Relaxed structures: YTi2Ru3

Films of YTi2Ru3 with (110) faces were cut to different thicknesses. Each has the bulk's composition, and bare surfaces. Indices refer to the conventional cell of the ordered crystal (P4/mmm). The in-plane lattice was held at the bulk's, and all atoms relaxed.

The (110) surface of YTi2Ru3 (P4/mmm), 4.4 Å film, relaxed in r2SCAN (VASP):
12
Lattice="9.7551 0 0 0 4.4451 0 0 0 15.2013" pbc="T T F"
Y 0 2.223 6.249
Ru 1.908 0 6.643
Ru 7.847 0 6.643
Ti 3.318 2.223 6.596
Ti 6.437 2.223 6.596
Ru 4.878 0 6.65
Ti 3.318 0 8.606
Ti 6.437 0 8.606
Ru 1.908 2.223 8.558
Ru 4.878 2.223 8.551
Ru 7.847 2.223 8.558
Y 0 0 8.952

The (110) surface of YTi2Ru3 (P4/mmm), 4.4 Å film, relaxed in PBEsol (Quantum ESPRESSO):
12
Lattice="9.6777 0 0 0 4.4031 0 0 0 15.2013" pbc="T T F"
Y 0 2.202 6.26
Ti 3.29 2.202 6.6
Ti 6.387 2.202 6.6
Ru 1.883 0 6.663
Ru 4.839 0 6.663
Ru 7.795 0 6.663
Ru 1.883 2.202 8.538
Ru 4.839 2.202 8.538
Ru 7.795 2.202 8.538
Ti 3.29 0 8.602
Ti 6.387 0 8.602
Y 0 0 8.942

The (110) surface of YTi2Ru3 (P4/mmm), 6.6 Å film, relaxed in r2SCAN (VASP):
18
Lattice="9.7551 0 0 0 4.4451 0 0 0 17.4026" pbc="T T F"
Y 0 2.223 6.051
Ru 1.943 0 6.565
Ru 7.812 0 6.565
Ti 3.32 2.223 6.633
Ti 6.435 2.223 6.633
Ru 4.878 0 6.666
Y 0 0 8.701
Ti 3.286 0 8.701
Ti 6.469 0 8.701
Ru 1.822 2.223 8.701
Ru 4.878 2.223 8.701
Ru 7.933 2.223 8.701
Ru 4.878 0 10.737
Ru 1.943 0 10.838
Ru 7.812 0 10.838
Ti 3.32 2.223 10.77
Ti 6.435 2.223 10.77
Y 0 2.223 11.352

The (110) surface of YTi2Ru3 (P4/mmm), 6.6 Å film, relaxed in PBEsol (Quantum ESPRESSO):
18
Lattice="9.6777 0 0 0 4.4031 0 0 0 17.4026" pbc="T T F"
Y 0 2.202 6.075
Ru 1.922 0 6.593
Ru 7.756 0 6.593
Ti 3.291 2.202 6.646
Ti 6.387 2.202 6.646
Ru 4.839 0 6.683
Y 0 0 8.701
Ti 3.258 0 8.701
Ti 6.42 0 8.701
Ru 1.798 2.202 8.701
Ru 4.839 2.202 8.701
Ru 7.879 2.202 8.701
Ru 4.839 0 10.719
Ru 1.922 0 10.809
Ru 7.756 0 10.809
Ti 3.291 2.202 10.756
Ti 6.387 2.202 10.756
Y 0 2.202 11.327

The (110) surface of YTi2Ru3 (P4/mmm), 8.8 Å film, relaxed in r2SCAN (VASP):
24
Lattice="9.7551 0 0 0 4.4451 0 0 0 19.6039" pbc="T T F"
Y 0 2.223 6.008
Ru 1.971 0 6.546
Ru 7.784 0 6.546
Ti 3.336 2.223 6.645
Ti 6.419 2.223 6.645
Ru 4.878 0 6.716
Y 0 0 8.573
Ti 3.292 0 8.711
Ti 6.463 0 8.711
Ru 1.845 2.223 8.668
Ru 4.878 2.223 8.734
Ru 7.911 2.223 8.668
Ru 1.845 0 10.936
Ru 4.878 0 10.87
Ru 7.911 0 10.936
Ti 3.292 2.223 10.893
Ti 6.463 2.223 10.893
Y 0 2.223 11.031
Ru 4.878 2.223 12.888
Ti 3.336 0 12.959
Ti 6.419 0 12.959
Ru 1.971 2.223 13.058
Ru 7.784 2.223 13.058
Y 0 0 13.596

The (110) surface of YTi2Ru3 (P4/mmm), 8.8 Å film, relaxed in PBEsol (Quantum ESPRESSO):
24
Lattice="9.6777 0 0 0 4.4031 0 0 0 19.6039" pbc="T T F"
Y 0 2.202 6.044
Ru 1.948 0 6.589
Ru 7.729 0 6.589
Ru 4.839 0 6.74
Ti 3.309 2.202 6.668
Ti 6.368 2.202 6.668
Y 0 0 8.587
Ti 3.265 0 8.719
Ti 6.413 0 8.719
Ru 1.826 2.202 8.677
Ru 4.839 2.202 8.737
Ru 7.851 2.202 8.677
Ru 1.826 0 10.927
Ru 4.839 0 10.867
Ru 7.851 0 10.927
Ti 3.265 2.202 10.885
Ti 6.413 2.202 10.885
Y 0 2.202 11.017
Ti 3.309 0 12.936
Ti 6.368 0 12.936
Ru 4.839 2.202 12.864
Ru 1.948 2.202 13.015
Ru 7.729 2.202 13.015
Y 0 0 13.559
